Relaxed crystal structures

HgPd4Te3 (Imm2), relaxed in r2SCAN:
{"group": "Imm2", "cell": {"a": 4.137, "b": 11.623, "c": 7.063}, "sites": [["Hg", "2a", 0, 0, 0], ["Pd", "4d", 0, 0.1226, 0.3522], ["Pd", "4d", 0, 0.3711, 0.3322], ["Te", "2b", 0, 0.5, 0.0163], ["Te", "4d", 0, 0.2653, 0.6759]]}

BiPd4Te3 (P-6m2), relaxed in r2SCAN:
{"group": "P-6m2", "cell": {"a": 4.211, "c": 11.444}, "sites": [["Bi", "1c", "1/3", "2/3", 0], ["Pd", "2g", 0, 0, 0.1273], ["Pd", "2g", 0, 0, 0.3756], ["Te", "2i", "2/3", "1/3", 0.2487], ["Te", "1d", "1/3", "2/3", 0.5]]}

BiHf4Te3 (P-6m2), relaxed in r2SCAN:
{"group": "P-6m2", "cell": {"a": 3.739, "c": 15.728}, "sites": [["Bi", "1c", "1/3", "2/3", 0], ["Hf", "2g", 0, 0, 0.1282], ["Hf", "2g", 0, 0, 0.3759], ["Te", "2i", "2/3", "1/3", 0.2521], ["Te", "1d", "1/3", "2/3", 0.5]]}

BiSc4Te3 (P-6m2), no spin, relaxed in r2SCAN:
{"group": "P-6m2", "cell": {"a": 4.219, "c": 13.635}, "sites": [["Bi", "1c", "1/3", "2/3", 0], ["Sc", "2g", 0, 0, 0.1258], ["Sc", "2g", 0, 0, 0.3761], ["Te", "2i", "2/3", "1/3", 0.2525], ["Te", "1d", "1/3", "2/3", 0.5]]}

BiPa4Te3 (Im-3m), relaxed in r2SCAN:
{"group": "Im-3m", "cell": {"a": 7.652}, "sites": [["Bi", "2a", 0, 0, 0], ["Pa", "8c", 0.25, 0.25, 0.25], ["Te", "6b", 0, 0.5, 0.5]]}

BiPa4Te3 (Im-3m), no spin, relaxed in r2SCAN:
{"group": "Im-3m", "cell": {"a": 7.493}, "sites": [["Bi", "2a", 0, 0, 0], ["Pa", "8c", 0.25, 0.25, 0.25], ["Te", "6b", 0, 0.5, 0.5]]}

BiPa4Te3 (Im-3m), relaxed in PBEsol:
{"group": "Im-3m", "cell": {"a": 7.387}, "sites": [["Bi", "2a", 0, 0, 0], ["Pa", "8c", 0.25, 0.25, 0.25], ["Te", "6b", 0, 0.5, 0.5]]}

BiPt4Te3 (Imm2), relaxed in r2SCAN:
{"group": "Imm2", "cell": {"a": 4.303, "b": 11.177, "c": 7.389}, "sites": [["Bi", "2a", 0, 0, 0], ["Pt", "4d", 0, 0.125, 0.3419], ["Pt", "4d", 0, 0.3734, 0.3301], ["Te", "2b", 0, 0.5, 0.0097], ["Te", "4d", 0, 0.2616, 0.6691]]}

Zr4AsTe3 (P-6m2), relaxed in r2SCAN:
{"group": "P-6m2", "cell": {"a": 3.762, "c": 15.239}, "sites": [["As", "1c", "1/3", "2/3", 0], ["Zr", "2g", 0, 0, 0.1112], ["Zr", "2g", 0, 0, 0.372], ["Te", "2h", "1/3", "2/3", 0.2439], ["Te", "1d", "1/3", "2/3", 0.5]]}

Zr4IrTe3 (P-6m2), relaxed in r2SCAN:
{"group": "P-6m2", "cell": {"a": 3.758, "c": 15.404}, "sites": [["Ir", "1c", "1/3", "2/3", 0], ["Zr", "2g", 0, 0, 0.1048], ["Zr", "2g", 0, 0, 0.373], ["Te", "2h", "1/3", "2/3", 0.2465], ["Te", "1d", "1/3", "2/3", 0.5]]}

Pa4OsTe3 (Im-3m), relaxed in r2SCAN:
{"group": "Im-3m", "cell": {"a": 7.413}, "sites": [["Os", "2a", 0, 0, 0], ["Pa", "8c", 0.25, 0.25, 0.25], ["Te", "6b", 0, 0.5, 0.5]]}

Hf4AsTe3 (P-6m2), relaxed in r2SCAN:
{"group": "P-6m2", "cell": {"a": 3.704, "c": 15.184}, "sites": [["As", "1c", "1/3", "2/3", 0], ["Hf", "2g", 0, 0, 0.1109], ["Hf", "2g", 0, 0, 0.3717], ["Te", "2h", "1/3", "2/3", 0.2436], ["Te", "1d", "1/3", "2/3", 0.5]]}
